Relaxed structures: I4/mmm ZrAl3(101) on Fm-3m CoSi2(110)

4 cells of ZrAl3(101) on 7 of CoSi2(110), with [1-1-1] along [1-11]; the film is strained by +2.3% and −3.2% in the plane and +0.7% along its normal. The learned potential PET-MAD placed the film on the substrate, for up to three pairs of terminations. DFT then relaxed up to 6 Å on each side of the interface, with the rest of the substrate held and the rest of the film rigid, and the same atoms of each slab alone.

The interface (72 Al, 49 Co, 98 Si and 24 Zr atoms), relaxed in r2SCAN+rVV10:
243
Lattice="-7.5065 5.3079 0 -11.2598 -10.6159 0 0 0 38.4" pbc="T T F"
Co -15.018 -5.305 7.24
Co -11.264 -5.305 7.24
Co -7.511 -5.305 7.24
Co -11.264 0.003 7.24
Co -7.511 0.003 7.24
Co -3.758 0.003 7.24
Co -0.005 0.003 7.24
Si -16.893 -6.584 7.303
Si -13.14 -6.584 7.303
Si -9.386 -6.584 7.303
Si -16.892 -4.029 7.309
Si -13.139 -4.029 7.309
Si -9.386 -4.029 7.309
Si -5.633 -4.029 7.309
Si -13.14 -1.276 7.303
Si -9.387 -1.276 7.303
Si -5.633 -1.276 7.303
Si -1.88 -1.276 7.303
Si -9.386 1.279 7.309
Si -5.633 1.279 7.309
Si -1.879 1.279 7.309
Si -11.26 -9.294 9.083
Co -13.137 -7.959 9.109
Co -9.384 -7.959 9.109
Si -15.013 -6.623 9.083
Si -11.26 -6.623 9.083
Si -7.507 -6.623 9.083
Si -15.013 -3.986 9.083
Si -11.26 -3.986 9.083
Si -7.506 -3.986 9.083
Co -13.137 -2.651 9.109
Co -9.384 -2.651 9.109
Co -5.631 -2.651 9.109
Si -11.26 -1.315 9.083
Si -7.507 -1.315 9.083
Si -3.753 -1.315 9.083
Si -11.26 1.322 9.083
Si -7.506 1.322 9.083
Si -3.753 1.322 9.083
Co -9.384 2.656 9.109
Co -5.631 2.656 9.109
Si -7.507 3.992 9.083
Si -16.89 -6.629 10.985
Si -13.137 -6.629 10.985
Si -9.383 -6.629 10.985
Co -15.015 -5.307 10.95
Co -11.262 -5.307 10.95
Co -7.508 -5.307 10.95
Si -16.89 -3.981 10.983
Si -13.137 -3.981 10.983
Si -9.384 -3.981 10.983
Si -5.63 -3.981 10.983
Si -13.137 -1.321 10.985
Si -9.383 -1.321 10.985
Si -5.63 -1.321 10.985
Si -1.877 -1.321 10.985
Co -11.262 0 10.95
Co -7.509 0 10.95
Co -3.755 0 10.95
Co -0.002 0.001 10.95
Si -9.384 1.327 10.983
Si -5.63 1.327 10.983
Si -1.877 1.327 10.983
Si -11.26 -9.289 12.834
Co -13.136 -7.962 12.834
Co -9.383 -7.962 12.834
Si -15.013 -6.635 12.834
Si -11.26 -6.635 12.834
Si -7.506 -6.635 12.834
Si -15.013 -3.981 12.834
Si -11.26 -3.981 12.834
Si -7.507 -3.981 12.834
Co -13.136 -2.654 12.834
Co -9.383 -2.654 12.834
Co -5.63 -2.654 12.834
Si -11.26 -1.327 12.834
Si -7.506 -1.327 12.834
Si -3.753 -1.327 12.834
Si -11.26 1.327 12.834
Si -7.507 1.327 12.834
Si -3.753 1.327 12.834
Co -9.383 2.654 12.834
Co -5.63 2.654 12.834
Si -7.507 3.981 12.834
Si -9.395 -1.265 14.627
Si -13.11 -6.697 14.734
Si -9.382 -6.674 14.737
Si -16.876 -6.633 14.693
Co -14.978 -5.324 14.699
Co -11.276 -5.336 14.717
Co -7.522 -5.302 14.728
Si -16.87 -3.996 14.725
Si -13.137 -3.958 14.718
Si -9.399 -4.001 14.668
Si -5.675 -3.942 14.738
Si -13.155 -1.31 14.683
Si -1.874 -1.323 14.718
Co -7.507 0.011 14.696
Si -5.624 1.323 14.686
Si -1.865 1.304 14.716
Si -9.389 1.371 14.715
Co -7.492 5.297 14.732
Si -5.636 -1.35 14.76
Co -3.763 -0.017 14.756
Co -11.287 0.05 14.754
Co -9.456 -2.581 16.426
Si -14.933 -6.706 16.498
Si -11.274 -3.977 16.526
Si -7.535 1.354 16.534
Co -5.618 2.639 16.533
Co -9.335 -8.034 16.648
Si -11.195 -6.688 16.574
Si -7.564 -6.564 16.628
Si -14.967 -4.03 16.589
Si -7.562 -3.962 16.586
Co -13.163 -2.555 16.6
Si -7.533 -1.3 16.554
Si -11.326 -1.25 16.611
Si -3.728 1.283 16.648
Si -11.323 1.364 16.578
Co -9.437 2.718 16.626
Si -7.514 3.981 16.615
Si -11.187 -9.403 16.683
Co -13.047 -8.083 16.651
Co -5.672 -2.675 16.738
Si -3.803 -1.248 16.71
Si -9.418 -3.861 18.246
Si -9.492 -1.289 18.236
Si -16.703 -6.567 18.295
Si -13.07 -3.954 18.316
Si -12.986 -6.749 18.437
Co -14.779 -5.443 18.375
Co -11.088 -5.333 18.406
Si -13.291 -1.193 18.399
Co -7.697 0.064 18.401
Si -9.6 1.399 18.351
Si -5.66 1.411 18.37
Si -9.309 -6.787 18.513
Si -5.682 -1.336 18.52
Co -7.604 -5.166 18.603
Si -16.786 -4.033 18.559
Si -1.955 -1.378 18.602
Si -1.842 1.243 18.572
Co -7.44 5.143 18.642
Si -5.548 -3.936 18.693
Co -3.828 0.054 18.748
Co -11.32 -0.115 19.091
Al -12.14 -2.321 20.221
Al -6.719 3.139 20.179
Zr -15.013 -7.769 20.337
Al -9.193 0.334 20.404
Al -15.159 -4.749 20.465
Al -9.37 -5.307 20.61
Zr -12.345 -5.157 20.569
Zr -9.272 -2.49 20.562
Zr -6.393 0.208 20.614
Al -12.237 -7.972 20.832
Zr -3.674 -2.833 20.91
Al -6.489 -2.632 20.875
Zr -6.447 -5.46 21.059
Zr -1.014 -0.192 21.136
Al -3.745 0.052 21.141
Zr -9.44 -8.123 21.221
Al -11.156 -0.492 21.93
Al -16.882 -5.837 22.039
Al -13.968 -3.065 22.035
Al -8.315 2.175 22.047
Al -11.058 -3.472 22.44
Al -13.966 -6.169 22.493
Al -8.147 -0.875 22.513
Al -5.41 1.937 22.483
Al -11.047 -6.352 22.815
Al -8.18 -3.724 22.82
Al -5.382 -1.079 22.898
Al -2.599 1.675 22.86
Al -8.176 -6.55 23.233
Al -5.325 -3.895 23.224
Al -11.068 -9.225 23.273
Al -2.581 -1.286 23.271
Al -15.707 -4.128 23.858
Al -12.847 -1.466 23.872
Al -10.045 1.132 23.872
Al -7.268 3.83 23.924
Zr -15.585 -7.123 24.445
Zr -12.748 -4.484 24.374
Zr -9.927 -1.834 24.376
Zr -7.117 0.839 24.4
Al -9.958 -4.653 24.842
Al -4.327 0.651 24.824
Al -12.782 -7.304 24.853
Al -7.137 -2.016 24.858
Zr -10.005 -7.463 25.255
Zr -7.179 -4.818 25.26
Zr -4.362 -2.167 25.3
Zr -1.568 0.494 25.29
Al -17.412 -5.126 25.832
Al -14.597 -2.472 25.832
Al -11.782 0.182 25.832
Al -8.967 2.836 25.832
Al -14.568 -5.364 26.298
Al -11.753 -2.71 26.298
Al -8.938 -0.056 26.298
Al -6.123 2.598 26.298
Al -14.515 -8.28 26.824
Al -11.7 -5.626 26.824
Al -8.885 -2.972 26.824
Al -6.07 -0.318 26.824
Al -11.661 -8.522 27.336
Al -8.846 -5.868 27.336
Al -6.031 -3.214 27.336
Al -3.216 -0.56 27.336
Al -16.32 -3.454 27.782
Al -13.505 -0.8 27.782
Al -10.691 1.854 27.782
Al -7.876 4.508 27.782
Zr -16.219 -6.43 28.24
Zr -13.404 -3.776 28.24
Zr -10.589 -1.122 28.24
Zr -7.774 1.532 28.24
Al -13.455 -6.578 28.789
Al -10.64 -3.924 28.789
Al -7.825 -1.27 28.789
Al -5.01 1.384 28.789
Zr -10.648 -6.769 29.297
Zr -7.833 -4.115 29.297
Zr -5.018 -1.461 29.297
Zr -2.203 1.193 29.297
Al -10.5 -9.79 29.679
Al -7.685 -7.136 29.679
Al -4.87 -4.482 29.679
Al -2.055 -1.828 29.679
Al -15.222 -4.667 30.263
Al -12.407 -2.013 30.263
Al -9.592 0.641 30.263
Al -6.777 3.295 30.263
Al -15.282 -7.464 30.808
Al -12.467 -4.81 30.808
Al -9.652 -2.156 30.808
Al -6.837 0.498 30.808
Al -12.641 -7.458 31.249
Al -9.826 -4.804 31.249
Al -7.011 -2.15 31.249
Al -4.196 0.504 31.249

The strained slab of I4/mmm ZrAl3(101) alone (72 Al and 24 Zr atoms), relaxed in r2SCAN+rVV10:
96
Lattice="-7.5065 5.3079 0 -11.2598 -10.6159 0 0 0 25.6" pbc="T T F"
Al -15.057 -4.861 7.223
Al -12.242 -2.207 7.223
Al -9.427 0.447 7.223
Al -6.612 3.101 7.223
Zr -15.007 -7.765 7.541
Zr -12.192 -5.111 7.541
Zr -9.377 -2.457 7.541
Zr -6.562 0.197 7.541
Al -12.196 -7.955 7.894
Al -9.381 -5.301 7.894
Al -6.566 -2.646 7.895
Al -3.751 0.007 7.894
Zr -9.392 -8.139 8.406
Zr -6.577 -5.485 8.406
Zr -3.762 -2.831 8.406
Zr -0.947 -0.177 8.406
Al -16.8 -5.819 9.017
Al -13.985 -3.165 9.017
Al -11.17 -0.511 9.017
Al -8.355 2.143 9.017
Al -13.92 -6.088 9.471
Al -11.105 -3.434 9.471
Al -8.29 -0.78 9.471
Al -5.475 1.874 9.471
Al -11.062 -6.331 9.886
Al -8.247 -3.677 9.886
Al -5.432 -1.023 9.886
Al -2.617 1.631 9.886
Al -11.027 -9.227 10.399
Al -8.211 -6.573 10.399
Al -5.397 -3.919 10.399
Al -2.582 -1.266 10.399
Al -15.699 -4.153 10.918
Al -12.884 -1.499 10.918
Al -10.069 1.155 10.918
Al -7.254 3.808 10.918
Zr -15.568 -7.154 11.458
Zr -12.753 -4.5 11.458
Zr -9.938 -1.846 11.458
Zr -7.123 0.808 11.458
Al -12.793 -7.316 11.92
Al -9.978 -4.662 11.92
Al -7.163 -2.008 11.92
Al -4.348 0.646 11.92
Zr -10.021 -7.469 12.357
Zr -7.206 -4.815 12.357
Zr -4.391 -2.161 12.357
Zr -1.576 0.493 12.357
Al -17.423 -5.138 12.9
Al -14.608 -2.484 12.9
Al -11.793 0.17 12.9
Al -8.979 2.824 12.9
Al -14.579 -5.376 13.367
Al -11.764 -2.722 13.367
Al -8.949 -0.068 13.367
Al -6.134 2.586 13.367
Al -14.527 -8.292 13.892
Al -11.712 -5.638 13.892
Al -8.897 -2.984 13.892
Al -6.082 -0.33 13.892
Al -11.672 -8.534 14.405
Al -8.857 -5.88 14.405
Al -6.042 -3.226 14.405
Al -3.227 -0.572 14.405
Al -16.332 -3.466 14.851
Al -13.517 -0.812 14.851
Al -10.702 1.842 14.851
Al -7.887 4.496 14.851
Zr -16.23 -6.442 15.309
Zr -13.415 -3.788 15.309
Zr -10.601 -1.134 15.309
Zr -7.785 1.52 15.309
Al -13.467 -6.59 15.858
Al -10.652 -3.936 15.858
Al -7.837 -1.282 15.858
Al -5.022 1.372 15.858
Zr -10.659 -6.781 16.366
Zr -7.845 -4.127 16.366
Zr -5.03 -1.473 16.366
Zr -2.215 1.181 16.366
Al -10.511 -9.802 16.748
Al -7.696 -7.148 16.748
Al -4.882 -4.494 16.748
Al -2.067 -1.84 16.748
Al -15.233 -4.679 17.332
Al -12.418 -2.025 17.332
Al -9.604 0.629 17.332
Al -6.789 3.283 17.332
Al -15.294 -7.476 17.876
Al -12.479 -4.822 17.876
Al -9.664 -2.168 17.876
Al -6.849 0.486 17.876
Al -12.653 -7.47 18.317
Al -9.838 -4.816 18.317
Al -7.023 -2.162 18.317
Al -4.208 0.492 18.317

The interface (72 Al, 49 Co, 98 Si and 24 Zr atoms), relaxed in r2SCAN+rVV10:
243
Lattice="-7.5065 5.3079 0 -11.2598 -10.6159 0 0 0 38.4" pbc="T T F"
Co -15.018 -5.305 7.295
Co -11.264 -5.305 7.295
Co -7.511 -5.305 7.295
Co -11.264 0.003 7.295
Co -7.511 0.003 7.295
Co -3.758 0.003 7.295
Co -0.005 0.003 7.295
Si -16.893 -6.584 7.359
Si -13.14 -6.584 7.359
Si -9.386 -6.584 7.359
Si -16.892 -4.029 7.364
Si -13.139 -4.029 7.364
Si -9.386 -4.029 7.364
Si -5.633 -4.029 7.364
Si -13.14 -1.276 7.359
Si -9.387 -1.276 7.359
Si -5.633 -1.276 7.359
Si -1.88 -1.276 7.359
Si -9.386 1.279 7.364
Si -5.633 1.279 7.364
Si -1.879 1.279 7.364
Si -11.26 -9.294 9.138
Si -15.013 -6.623 9.138
Si -11.26 -6.623 9.138
Si -7.507 -6.623 9.138
Si -15.013 -3.986 9.138
Si -11.26 -3.986 9.138
Si -7.506 -3.986 9.138
Si -11.26 -1.315 9.138
Si -7.507 -1.315 9.138
Si -3.753 -1.315 9.138
Si -11.26 1.322 9.138
Si -7.506 1.322 9.138
Si -3.753 1.322 9.138
Si -7.507 3.992 9.138
Co -13.137 -7.959 9.165
Co -9.384 -7.959 9.165
Co -13.137 -2.651 9.165
Co -9.384 -2.651 9.165
Co -5.631 -2.651 9.165
Co -9.384 2.656 9.165
Co -5.631 2.656 9.165
Si -16.89 -6.629 11.04
Si -13.137 -6.629 11.04
Si -9.383 -6.629 11.04
Co -15.015 -5.307 11.006
Co -11.262 -5.307 11.006
Co -7.508 -5.307 11.006
Si -16.89 -3.981 11.039
Si -13.137 -3.981 11.039
Si -9.384 -3.981 11.039
Si -5.63 -3.981 11.039
Si -13.137 -1.321 11.04
Si -9.383 -1.321 11.04
Si -5.63 -1.321 11.04
Si -1.877 -1.321 11.04
Co -11.262 0 11.006
Co -7.509 0 11.006
Co -3.755 0 11.006
Co -0.002 0.001 11.006
Si -9.384 1.327 11.039
Si -5.63 1.327 11.039
Si -1.877 1.327 11.039
Si -11.26 -9.289 12.889
Co -13.136 -7.962 12.889
Co -9.383 -7.962 12.889
Si -15.013 -6.635 12.889
Si -11.26 -6.635 12.889
Si -7.506 -6.635 12.889
Si -15.013 -3.981 12.889
Si -11.26 -3.981 12.889
Si -7.507 -3.981 12.889
Co -13.136 -2.654 12.889
Co -9.383 -2.654 12.889
Co -5.63 -2.654 12.889
Si -11.26 -1.327 12.889
Si -7.506 -1.327 12.889
Si -3.753 -1.327 12.889
Si -11.26 1.327 12.889
Si -7.507 1.327 12.889
Si -3.753 1.327 12.889
Co -9.383 2.654 12.889
Co -5.63 2.654 12.889
Si -7.507 3.981 12.889
Si -9.39 -4.028 14.709
Si -13.131 -1.304 14.738
Si -9.357 -1.325 14.733
Co -7.459 -0.013 14.736
Co -11.273 -10.603 14.809
Si -13.147 -9.279 14.771
Si -9.399 -6.664 14.813
Si -13.164 -6.634 14.76
Co -15.034 -5.276 14.808
Co -11.284 -5.326 14.758
Co -7.519 -5.333 14.78
Si -13.151 -3.972 14.754
Si -5.615 -4.008 14.762
Si -16.919 -3.947 14.81
Si -5.583 -1.375 14.778
Si -1.876 -1.346 14.784
Co -11.229 -0.005 14.762
Co -3.755 -0.013 14.8
Si -9.358 1.315 14.762
Si -5.612 1.352 14.775
Si -5.642 3.987 14.765
Si -7.432 -1.439 16.489
Co -13.201 -7.939 16.641
Si -11.261 -3.969 16.575
Co -9.33 -2.735 16.553
Co -13.145 -2.595 16.589
Si -11.245 -1.337 16.6
Si -7.482 1.325 16.573
Si -11.306 -9.3 16.716
Si -11.292 -6.594 16.661
Si -7.535 -6.604 16.692
Si -15.058 -6.541 16.699
Si -7.425 -4.071 16.688
Si -15.085 -3.971 16.689
Co -5.553 -2.762 16.685
Si -3.708 -1.355 16.681
Si -11.196 1.231 16.703
Si -3.761 1.266 16.672
Co -9.353 2.61 16.654
Co -5.624 2.706 16.685
Si -7.556 4.021 16.69
Co -9.444 -7.952 16.768
Si -9.262 -1.269 18.203
Si -13.245 -3.825 18.332
Co -7.427 -0.113 18.296
Si -13.206 -6.626 18.416
Si -17.031 -6.492 18.436
Si -9.335 -4.008 18.389
Si -5.568 1.251 18.403
Si -1.94 1.36 18.441
Co -11.322 -5.182 18.505
Si -1.839 -1.469 18.543
Si -5.584 -1.402 18.462
Si -9.387 -6.59 18.638
Si -5.536 -4.01 18.628
Si -13.146 -1.366 18.581
Co -11.175 -0.15 18.621
Si -9.328 1.303 18.567
Co -7.45 -5.341 18.694
Si -16.954 -3.853 18.705
Co -3.681 -0.128 18.69
Co -0.119 0.052 18.712
Co -15.094 -5.212 18.8
Al -10.581 -2.046 20.063
Al -15.574 -7.332 20.159
Al -7.392 1.035 20.218
Al -13.013 -4.984 20.294
Al -7.635 -1.706 20.297
Al -12.97 -7.652 20.712
Al -10.389 -4.795 20.652
Al -4.678 0.624 20.699
Zr -14.904 -2.606 20.79
Al -1.936 0.288 20.807
Al -4.881 -2.176 20.861
Al -10.286 -7.567 21.013
Al -7.64 -4.695 20.966
Zr -17.577 -5.285 21.088
Zr -12.303 0.021 21.133
Zr -9.323 2.747 21.24
Al -9.406 -0.094 21.859
Al -14.874 -5.471 21.993
Al -12.212 -2.874 21.989
Al -6.454 2.577 22.015
Zr -9.369 -2.914 22.454
Zr -6.577 -0.274 22.554
Zr -3.655 2.327 22.622
Zr -12.107 -5.717 22.66
Al -9.232 -5.934 22.942
Al -6.47 -3.252 22.909
Al -3.617 -0.637 22.937
Al -12.018 -8.678 22.992
Al -16.599 -3.534 23.245
Al -13.963 -0.947 23.236
Al -11.142 1.766 23.237
Al -8.223 4.421 23.283
Al -11.111 -1.102 23.829
Al -16.668 -6.381 23.88
Al -13.883 -3.764 23.874
Al -8.283 1.572 23.857
Al -11.013 -3.972 24.427
Al -8.244 -1.334 24.411
Al -5.412 1.317 24.435
Al -13.825 -6.681 24.482
Al -10.901 -6.985 24.908
Al -8.133 -4.28 24.87
Al -5.341 -1.635 24.877
Al -2.497 0.977 24.908
Zr -10.827 -9.925 25.379
Zr -8.028 -7.26 25.408
Zr -5.24 -4.614 25.356
Zr -2.425 -1.96 25.365
Al -15.595 -4.755 25.869
Al -12.78 -2.101 25.869
Al -9.966 0.553 25.869
Al -7.151 3.207 25.869
Zr -12.808 -4.926 26.316
Zr -9.993 -2.272 26.316
Zr -7.178 0.382 26.316
Zr -4.364 3.036 26.316
Al -12.683 -7.922 26.817
Al -9.868 -5.268 26.817
Al -7.053 -2.614 26.817
Al -4.238 0.04 26.817
Al -9.824 -8.176 27.39
Al -7.01 -5.522 27.39
Al -4.194 -2.868 27.39
Al -1.38 -0.214 27.39
Al -17.342 -5.716 27.872
Al -14.527 -3.062 27.872
Al -11.712 -0.409 27.872
Al -8.897 2.245 27.872
Al -14.534 -5.909 28.255
Al -11.72 -3.255 28.255
Al -8.905 -0.601 28.255
Al -6.09 2.053 28.255
Al -11.613 -6.225 28.658
Al -8.798 -3.571 28.658
Al -5.983 -0.917 28.658
Al -3.168 1.737 28.658
Zr -11.519 -9.186 29.392
Zr -8.704 -6.532 29.392
Zr -5.889 -3.878 29.392
Zr -3.074 -1.224 29.392
Al -16.204 -4.102 29.924
Al -13.389 -1.448 29.924
Al -10.575 1.205 29.924
Al -7.76 3.86 29.924
Zr -16.225 -6.939 30.192
Zr -13.41 -4.285 30.192
Zr -10.595 -1.631 30.192
Zr -7.78 1.023 30.192
Al -13.451 -7.092 30.536
Al -10.636 -4.438 30.536
Al -7.821 -1.784 30.536
Al -5.006 0.87 30.536
Al -10.985 -6.9 31.172
Al -8.17 -4.246 31.172
Al -5.355 -1.592 31.172
Al -2.54 1.062 31.172

The strained slab of I4/mmm ZrAl3(101) alone (72 Al and 24 Zr atoms), relaxed in r2SCAN+rVV10:
96
Lattice="-7.5065 5.3079 0 -11.2598 -10.6159 0 0 0 25.6" pbc="T T F"
Al -12.827 -4.193 7.228
Al -10.934 -2.227 7.158
Al -7.196 1.117 7.227
Al -5.3 3.081 7.16
Al -10.255 -4.902 7.729
Al -4.625 0.406 7.729
Al -12.763 -7.855 7.846
Al -7.131 -2.55 7.846
Al -10.21 -7.609 8.282
Al -7.588 -5.101 8.275
Al -4.579 -2.301 8.282
Al -1.957 0.208 8.275
Zr -17.762 -5.275 8.646
Zr -12.133 0.033 8.646
Zr -14.878 -2.679 8.668
Zr -9.248 2.629 8.669
Al -14.932 -5.533 8.8
Al -9.303 -0.225 8.8
Al -12.173 -2.783 9.431
Al -6.543 2.525 9.432
Zr -12.181 -5.692 9.677
Zr -9.326 -3.008 9.654
Zr -6.551 -0.384 9.676
Zr -3.697 2.299 9.655
Al -9.268 -5.956 10.216
Al -3.638 -0.648 10.216
Al -12.044 -8.657 10.263
Al -6.414 -3.35 10.264
Al -16.694 -3.578 10.625
Al -11.064 1.73 10.625
Al -13.895 -0.934 10.651
Al -8.265 4.375 10.651
Al -16.613 -6.396 11.098
Al -13.928 -3.872 11.119
Al -10.983 -1.089 11.097
Al -8.298 1.436 11.118
Al -13.829 -6.715 11.631
Al -11.02 -4.045 11.635
Al -8.199 -1.408 11.631
Al -5.39 1.263 11.635
Al -10.96 -6.963 12.133
Al -8.167 -4.322 12.141
Al -5.33 -1.655 12.133
Al -2.537 0.986 12.141
Zr -10.858 -9.941 12.651
Zr -8.047 -7.298 12.668
Zr -5.228 -4.633 12.651
Zr -2.417 -1.99 12.668
Al -15.598 -4.791 13.122
Al -12.783 -2.137 13.122
Al -9.969 0.517 13.122
Al -7.154 3.171 13.122
Zr -12.811 -4.962 13.568
Zr -9.996 -2.308 13.568
Zr -7.181 0.346 13.568
Zr -4.366 3 13.568
Al -12.686 -7.958 14.069
Al -9.871 -5.304 14.069
Al -7.056 -2.65 14.069
Al -4.241 0.004 14.069
Al -9.827 -8.212 14.642
Al -7.012 -5.558 14.642
Al -4.197 -2.904 14.642
Al -1.383 -0.25 14.642
Al -17.345 -5.752 15.124
Al -14.53 -3.098 15.124
Al -11.715 -0.444 15.124
Al -8.9 2.21 15.124
Al -14.537 -5.945 15.507
Al -11.722 -3.291 15.507
Al -8.908 -0.637 15.507
Al -6.093 2.017 15.507
Al -11.616 -6.261 15.91
Al -8.801 -3.607 15.91
Al -5.986 -0.953 15.91
Al -3.171 1.701 15.91
Zr -11.522 -9.222 16.644
Zr -8.707 -6.568 16.644
Zr -5.892 -3.914 16.644
Zr -3.077 -1.26 16.644
Al -16.207 -4.138 17.175
Al -13.392 -1.484 17.175
Al -10.578 1.17 17.175
Al -7.763 3.824 17.175
Zr -16.228 -6.974 17.444
Zr -13.413 -4.321 17.444
Zr -10.598 -1.666 17.444
Zr -7.783 0.987 17.444
Al -13.454 -7.128 17.788
Al -10.639 -4.474 17.788
Al -7.824 -1.82 17.788
Al -5.009 0.834 17.788
Al -10.987 -6.935 18.424
Al -8.172 -4.282 18.424
Al -5.358 -1.628 18.424
Al -2.543 1.026 18.424
